Relaxed point defects in Si3Ge2 (P41212)

Each is one defect in a periodic cell, named by the atoms that it adds and removes. Nearby atoms may have rearranged, and its site needn't be the most stable one. Unless it was free, the lattice is the bulk crystal's, which may come from another functional.

One interstitial Ge atom (Ge49Si72, charge +2), relaxed in r2SCAN+rVV10:
121
Lattice="-8.9525 8.9525 -5.3174 8.9525 8.9525 -5.3174 0 -8.9525 -10.6348" pbc="T T T"
Si 1.832 7.137 -19.942
Ge -0.212 10.355 -19.016
Si 1.22 5.105 -18.934
Si -2.638 6.306 -18.628
Ge 1.415 8.732 -18.194
Ge 3.083 4.26 -17.711
Si -0.614 5.706 -17.61
Ge -4.233 5.875 -16.884
Ge 0.228 7.56 -16.367
Si -1.217 3.872 -16.288
Si -6.291 2.675 -15.968
Si 2.644 2.658 -15.97
Ge -1.403 0.24 -15.551
Si 3.853 7.742 -15.627
Ge 7.559 0.232 -15.527
Ge -1.384 9.174 -15.524
Ge 5.778 4.665 -15.052
Si 0.619 3.293 -14.964
Ge -3.066 4.711 -15.04
Si 0.63 12.209 -14.905
Si 1.852 -1.812 -14.675
Si 1.824 7.139 -14.614
Si -3.266 -0.594 -14.322
Si 5.694 -0.618 -14.311
Si -3.251 8.34 -14.302
Ge 4.2 3.026 -14.171
Ge -4.69 3.088 -14.227
Ge -0.228 1.438 -13.741
Ge -0.215 10.345 -13.685
Si 1.267 -3.84 -13.646
Si 1.2 5.111 -13.615
Si -2.653 -2.625 -13.317
Si -2.648 6.309 -13.297
Si 6.188 6.299 -13.195
Ge 1.506 -0.106 -13.027
Si -3.858 1.228 -12.979
Si 5.128 1.206 -12.961
Ge 1.405 8.732 -12.867
Ge 3.099 -4.687 -12.393
Si -0.591 -3.218 -12.37
Ge 3.03 4.239 -12.365
Ge -5.815 4.231 -12.341
Si -0.625 5.705 -12.277
Si -0.618 14.653 -12.273
Si 7.145 1.812 -11.956
Si -1.824 1.85 -11.984
Si -1.826 10.781 -11.959
Ge -4.266 -3.046 -11.582
Si -5.683 0.627 -11.643
Si 3.289 0.642 -11.638
Si 3.262 9.585 -11.645
Ge -4.238 5.9 -11.542
Ge 4.609 5.842 -11.448
Ge 0.336 -1.248 -11.199
Si -1.209 -5.095 -11.003
Ge 0.217 7.563 -11.04
Si -1.21 12.812 -10.956
Ge 0.224 16.517 -11.044
Si 7.716 3.805 -10.885
Si -1.214 3.869 -10.95
Si -6.302 2.639 -10.607
Si 2.642 2.645 -10.612
Si 2.654 11.616 -10.635
Si 3.892 -1.213 -10.347
Si -5.099 7.746 -10.307
Si 3.839 7.77 -10.286
Ge -1.394 0.259 -10.227
Ge -1.403 9.185 -10.218
Ge -3.069 4.709 -9.715
Ge 5.865 4.678 -9.674
Ge -3.066 13.655 -9.728
Si 0.629 -5.689 -9.619
Si 0.618 3.272 -9.617
Si 0.624 12.221 -9.625
Ge -0.819 -2.901 -9.525
Si 1.865 -1.796 -9.309
Si -7.122 7.133 -9.292
Si 1.812 7.142 -9.292
Si -3.267 -0.607 -8.979
Si -3.259 8.341 -8.987
Si 5.7 8.335 -8.982
Ge -4.69 3.093 -8.885
Ge 4.241 3.063 -8.868
Ge -4.682 12.033 -8.903
Ge 4.265 12.042 -8.905
Ge -0.219 1.415 -8.379
Ge -0.223 10.365 -8.395
Si -7.735 5.106 -8.28
Si 1.218 5.105 -8.289
Si 1.243 -3.856 -8.233
Si -2.648 6.313 -7.977
Si 6.313 6.307 -7.972
Si -3.852 10.178 -7.661
Si 5.084 10.178 -7.671
Ge 1.4 -0.206 -7.562
Si -3.851 1.233 -7.65
Si 5.099 1.211 -7.65
Ge -7.551 8.739 -7.555
Ge 1.384 8.746 -7.559
Ge -5.871 4.265 -7.055
Ge 3.07 4.262 -7.055
Si -0.623 5.7 -6.972
Si -0.648 -3.278 -6.828
Si -1.824 10.793 -6.657
Si -1.824 1.839 -6.641
Si 3.263 0.623 -6.32
Si -5.69 9.585 -6.334
Si 3.256 9.578 -6.343
Ge -4.255 5.89 -6.239
Ge 4.708 5.87 -6.244
Ge 0.229 -1.358 -5.713
Ge 0.206 7.564 -5.739
Si -1.209 3.872 -5.638
Si 2.657 2.657 -5.317
Si -5.1 7.749 -5.007
Si 3.881 7.744 -5.035
Ge -1.405 0.251 -4.893
Ge -3.071 4.71 -4.413
Si 0.629 3.273 -4.316
Ge -0.2 1.419 -3.071
Si -1.833 1.793 -1.342

One interstitial Si atom (Ge48Si73, charge +2), loosely relaxed in r2SCAN+rVV10:
121
Lattice="-8.9525 8.9525 -5.3174 8.9525 8.9525 -5.3174 0 -8.9525 -10.6348" pbc="T T T"
Si 1.83 7.135 -19.942
Ge -0.222 10.349 -19.013
Si 1.219 5.103 -18.933
Si -2.639 6.302 -18.627
Ge 1.411 8.731 -18.194
Ge 3.083 4.257 -17.711
Si -0.615 5.703 -17.608
Ge -4.237 5.874 -16.884
Ge 0.223 7.559 -16.366
Si -1.215 3.869 -16.285
Si -6.288 2.674 -15.973
Si 2.646 2.656 -15.97
Ge -1.401 0.237 -15.554
Si 3.851 7.74 -15.628
Ge 7.556 0.227 -15.53
Ge -1.389 9.172 -15.523
Ge 5.788 4.667 -15.057
Si 0.622 3.289 -14.961
Ge -3.067 4.71 -15.041
Si 0.628 12.206 -14.908
Si 1.846 -1.811 -14.665
Si 1.822 7.138 -14.616
Si -3.263 -0.596 -14.324
Si 5.692 -0.622 -14.31
Si -3.259 8.338 -14.303
Ge 4.206 3.025 -14.176
Ge -4.692 3.087 -14.229
Ge -0.227 1.432 -13.739
Ge -0.217 10.342 -13.686
Si 1.261 -3.843 -13.644
Si 1.204 5.109 -13.614
Si -2.652 -2.628 -13.318
Si -2.649 6.308 -13.298
Si 6.244 6.311 -13.248
Ge 1.472 -0.134 -12.993
Si -3.858 1.227 -12.982
Si 5.117 1.2 -12.961
Ge 1.406 8.731 -12.868
Ge 3.097 -4.687 -12.398
Si -0.596 -3.225 -12.359
Ge 3.045 4.247 -12.37
Ge -5.817 4.226 -12.343
Si -0.624 5.705 -12.281
Si -0.62 14.651 -12.275
Si 7.134 1.809 -11.954
Si -1.824 1.853 -11.988
Si -1.828 10.779 -11.961
Ge -4.266 -3.046 -11.585
Si -5.684 0.624 -11.647
Si 3.273 0.635 -11.639
Si 3.262 9.583 -11.644
Ge -4.24 5.899 -11.544
Ge 4.646 5.851 -11.484
Ge 0.286 -1.282 -11.154
Si -1.205 -5.093 -10.997
Si -1.214 3.87 -10.954
Ge 0.217 7.562 -11.043
Si -1.211 12.81 -10.956
Ge 0.223 16.514 -11.046
Si 7.718 3.804 -10.891
Si -6.303 2.634 -10.607
Si 2.645 2.649 -10.618
Si 2.654 11.615 -10.637
Si 3.88 -1.216 -10.345
Si -5.101 7.746 -10.311
Si 3.848 7.762 -10.299
Ge -1.406 0.266 -10.23
Ge -1.403 9.183 -10.22
Ge -3.07 4.707 -9.717
Ge 5.867 4.685 -9.687
Ge -3.068 13.654 -9.729
Si 0.631 -5.701 -9.619
Si 0.619 3.273 -9.623
Si 0.625 12.219 -9.626
Si -0.779 -3.023 -9.518
Si 1.846 -1.8 -9.31
Si -7.124 7.13 -9.298
Si 1.818 7.136 -9.301
Si -3.266 -0.597 -8.992
Si -3.26 8.339 -8.989
Si 5.7 8.334 -8.985
Ge -4.69 3.091 -8.886
Ge 4.244 3.068 -8.876
Ge -4.684 12.03 -8.906
Ge 4.264 12.041 -8.905
Ge -0.221 1.416 -8.386
Ge -0.221 10.361 -8.396
Si -7.737 5.103 -8.283
Si 1.217 5.104 -8.293
Si 1.235 -3.857 -8.247
Si -2.65 6.311 -7.978
Si 6.311 6.306 -7.973
Si 5.096 1.213 -7.654
Si -3.851 10.176 -7.663
Si 5.082 10.176 -7.672
Ge 1.395 -0.207 -7.565
Si -3.853 1.231 -7.649
Ge -7.553 8.736 -7.559
Ge 1.389 8.74 -7.565
Ge -5.873 4.264 -7.058
Ge 3.071 4.26 -7.06
Si -0.623 5.699 -6.975
Si -0.641 -3.284 -6.844
Si -1.822 10.791 -6.658
Si -1.824 1.839 -6.645
Si 3.26 0.622 -6.326
Si -5.691 9.581 -6.338
Si 3.256 9.576 -6.342
Ge -4.256 5.889 -6.24
Ge 4.704 5.87 -6.243
Ge 0.226 -1.36 -5.72
Ge 0.209 7.561 -5.74
Si -1.211 3.871 -5.64
Si 2.655 2.656 -5.32
Si -5.101 7.748 -5.006
Si 3.875 7.742 -5.03
Ge -1.407 0.249 -4.897
Ge -3.072 4.708 -4.415
Si 0.627 3.273 -4.319
Ge -0.201 1.418 -3.074
Si -1.833 1.789 -1.343

One interstitial Si atom (Ge48Si73, charge +3, atomic moments summing to 0.5 μB), relaxed in r2SCAN+rVV10:
121
Lattice="-8.9525 8.9525 -5.3174 8.9525 8.9525 -5.3174 0 -8.9525 -10.6348" pbc="T T T"
Si 1.83 7.121 -19.945
Ge -0.272 10.271 -18.971
Si 1.224 5.091 -18.932
Si -2.626 6.302 -18.637
Ge 1.424 8.708 -18.191
Ge 3.077 4.243 -17.702
Si -0.61 5.687 -17.608
Ge -4.203 5.897 -16.871
Ge 0.215 7.548 -16.366
Si -1.203 3.853 -16.279
Si 2.656 2.65 -15.957
Si -6.279 2.609 -15.942
Ge 7.547 0.216 -15.557
Si 3.837 7.741 -15.631
Ge -1.396 0.224 -15.548
Ge -1.393 9.172 -15.529
Ge -3.052 4.701 -15.04
Ge 5.869 4.719 -15.028
Si 0.631 3.265 -14.945
Si 0.616 12.21 -14.931
Si 1.844 -1.813 -14.65
Si 1.814 7.13 -14.619
Si -3.268 -0.589 -14.329
Si 5.691 -0.619 -14.31
Si -3.248 8.333 -14.295
Ge -4.677 3.087 -14.218
Ge 4.259 3.07 -14.217
Ge -0.22 1.403 -13.723
Ge -0.217 10.345 -13.699
Si 1.218 5.095 -13.615
Si -2.736 -2.633 -13.32
Si -2.638 6.301 -13.296
Si -3.86 1.217 -12.975
Si 5.095 1.211 -12.982
Ge 1.434 -0.2 -12.928
Ge 1.401 8.726 -12.874
Ge 3.143 -4.707 -12.397
Si -0.659 -3.265 -12.364
Ge -5.833 4.244 -12.375
Ge 3.078 4.253 -12.388
Si -0.613 5.689 -12.284
Si -0.626 14.642 -12.281
Si -1.825 1.832 -11.98
Si -1.822 10.771 -11.965
Si 7.093 1.825 -11.929
Si -5.692 0.629 -11.643
Si 3.259 0.632 -11.644
Ge -4.237 5.887 -11.555
Si 3.253 9.574 -11.641
Ge -4.278 -3.077 -11.54
Ge 4.683 5.872 -11.543
Ge 0.194 -1.295 -11.092
Si -1.239 -5.11 -10.956
Si -1.212 3.859 -10.955
Ge 0.221 7.551 -11.046
Si -1.208 12.799 -10.96
Ge 0.224 16.501 -11.048
Si 7.729 3.848 -10.934
Si 1.276 -3.724 -10.845
Si -6.311 2.65 -10.628
Si 2.654 2.661 -10.638
Si 2.648 11.604 -10.634
Si 3.886 -1.199 -10.331
Si -5.1 7.731 -10.314
Si 3.852 7.741 -10.318
Ge -1.469 0.272 -10.184
Ge -1.397 9.173 -10.224
Ge -3.073 4.695 -9.721
Ge 5.867 4.706 -9.715
Ge -3.07 13.664 -9.744
Si 0.612 -5.752 -9.576
Si 0.627 3.267 -9.632
Si 0.622 12.211 -9.622
Si 1.851 -1.79 -9.292
Si -7.121 7.107 -9.303
Si 1.827 7.131 -9.309
Si -3.299 -0.619 -8.969
Si -3.255 8.321 -8.999
Si 5.688 8.327 -8.986
Ge -4.647 11.971 -8.985
Ge -4.701 3.086 -8.894
Ge 4.257 3.076 -8.895
Ge 4.254 12.025 -8.896
Ge -0.227 1.42 -8.388
Ge -0.214 10.345 -8.395
Si -7.739 5.087 -8.284
Si 1.214 5.102 -8.306
Si 1.197 -3.853 -8.191
Si -2.678 -2.639 -7.968
Si -2.649 6.297 -7.976
Si 6.305 6.302 -7.978
Si -3.872 1.226 -7.653
Si 5.103 1.219 -7.665
Si -3.842 10.161 -7.653
Si 5.092 10.167 -7.667
Ge -7.559 8.709 -7.572
Ge 1.406 8.727 -7.566
Ge 1.361 -0.196 -7.507
Ge -5.881 4.247 -7.058
Ge 3.07 4.264 -7.08
Si -0.619 5.685 -6.974
Si -0.679 -3.249 -6.932
Si -1.812 10.779 -6.654
Si -1.84 1.822 -6.645
Si -5.692 9.538 -6.363
Si 3.28 0.605 -6.333
Si 3.26 9.575 -6.332
Ge -4.259 5.868 -6.246
Ge 4.692 5.872 -6.25
Ge 0.211 -1.411 -5.703
Ge 0.21 7.55 -5.744
Si -1.218 3.856 -5.646
Si 2.642 2.651 -5.357
Si -5.099 7.724 -5.008
Si 3.874 7.739 -5.022
Ge -1.417 0.219 -4.907
Ge -3.081 4.684 -4.415
Si 0.613 3.22 -4.33
Ge -0.214 1.376 -3.084
Si 1.225 5.088 -3.062
Si -1.814 1.804 -1.354

One interstitial Si atom (Ge48Si73, charge +4), loosely relaxed in r2SCAN+rVV10:
121
Lattice="-8.9525 8.9525 -5.3174 8.9525 8.9525 -5.3174 0 -8.9525 -10.6348" pbc="T T T"
Si 1.827 7.125 -19.945
Ge -0.289 10.263 -18.967
Si 1.223 5.096 -18.934
Si -2.625 6.309 -18.639
Ge 1.426 8.715 -18.193
Ge 3.071 4.244 -17.704
Si -0.61 5.691 -17.61
Ge -4.185 5.917 -16.858
Ge 0.211 7.553 -16.367
Si -1.201 3.859 -16.28
Si 2.655 2.653 -15.959
Si -6.273 2.592 -15.919
Ge -1.4 0.226 -15.551
Ge 7.537 0.217 -15.57
Si 3.83 7.742 -15.631
Ge -1.392 9.178 -15.526
Ge -3.044 4.706 -15.034
Ge 5.867 4.723 -15.031
Si 0.632 3.27 -14.948
Si 0.61 12.212 -14.929
Si 1.849 -1.807 -14.652
Si 1.808 7.133 -14.619
Si -3.271 -0.581 -14.331
Si 5.687 -0.614 -14.314
Si -3.243 8.342 -14.287
Ge -4.665 3.088 -14.213
Ge 4.26 3.073 -14.222
Ge -0.22 1.409 -13.729
Ge -0.219 10.35 -13.695
Si 1.217 5.099 -13.617
Si -2.761 -2.629 -13.324
Si -2.635 6.31 -13.293
Si -3.858 1.217 -12.968
Si 5.095 1.216 -12.987
Ge 1.445 -0.185 -12.942
Ge 1.397 8.728 -12.875
Si -0.678 -3.262 -12.384
Ge -5.824 4.245 -12.378
Ge 3.079 4.258 -12.392
Ge 3.106 -4.657 -12.315
Si -0.613 5.69 -12.281
Si -0.637 14.642 -12.27
Si -1.821 1.826 -11.977
Si -1.822 10.771 -11.96
Si 7.084 1.827 -11.925
Si -5.695 0.635 -11.641
Si 3.263 0.642 -11.645
Ge -4.239 5.899 -11.559
Si 3.249 9.573 -11.642
Ge -4.289 -3.076 -11.539
Ge 4.678 5.878 -11.549
Ge 0.212 -1.285 -11.111
Si -1.247 -5.118 -10.969
Ge 0.221 7.552 -11.044
Ge 0.221 16.504 -11.049
Si 7.734 3.85 -10.947
Si -1.211 3.861 -10.95
Si -1.221 12.794 -10.949
Si 1.202 -3.725 -10.84
Si -6.317 2.654 -10.624
Si 2.657 2.667 -10.643
Si 2.64 11.603 -10.635
Si 3.901 -1.181 -10.332
Si -5.11 7.732 -10.308
Si 3.85 7.744 -10.317
Ge -1.471 0.266 -10.183
Ge -1.396 9.174 -10.219
Ge -3.079 4.7 -9.723
Ge 5.868 4.715 -9.726
Ge -3.092 13.676 -9.738
Si 0.608 -5.774 -9.587
Si 0.633 3.267 -9.633
Si 0.615 12.213 -9.618
Si 1.872 -1.794 -9.311
Si -7.128 7.098 -9.298
Si 1.826 7.132 -9.308
Si -3.304 -0.619 -8.972
Si -3.263 8.33 -9.004
Si 5.687 8.327 -8.988
Ge -4.675 11.982 -8.977
Ge -4.703 3.09 -8.893
Ge 4.265 3.077 -8.901
Ge 4.244 12.024 -8.898
Ge -0.223 1.417 -8.397
Ge -0.214 10.344 -8.392
Si -7.748 5.081 -8.273
Si 1.214 5.103 -8.309
Si 1.205 -3.863 -8.207
Si -2.682 -2.634 -7.971
Si -2.654 6.308 -7.973
Si 6.305 6.303 -7.982
Si -3.876 1.227 -7.656
Si 5.104 1.224 -7.658
Si 5.084 10.167 -7.675
Ge -7.562 8.705 -7.574
Ge 1.405 8.725 -7.563
Si -3.851 10.178 -7.642
Ge 1.358 -0.199 -7.504
Ge -5.886 4.244 -7.056
Ge 3.073 4.27 -7.089
Si -0.678 -3.251 -6.953
Si -0.623 5.681 -6.978
Si -1.84 1.815 -6.652
Si -1.811 10.785 -6.655
Si -5.698 9.532 -6.365
Si 3.283 0.607 -6.328
Ge 4.69 5.878 -6.258
Si 3.257 9.579 -6.334
Ge -4.266 5.869 -6.249
Ge 0.215 -1.421 -5.707
Si -1.225 3.852 -5.651
Ge 0.197 7.546 -5.745
Si 2.63 2.662 -5.367
Si -5.102 7.724 -5.007
Si 3.875 7.742 -5.031
Ge -1.418 0.209 -4.917
Ge -3.092 4.681 -4.418
Si 0.604 3.22 -4.332
Ge -0.212 1.366 -3.095
Si 1.205 5.1 -3.076
Si -1.817 1.798 -1.372
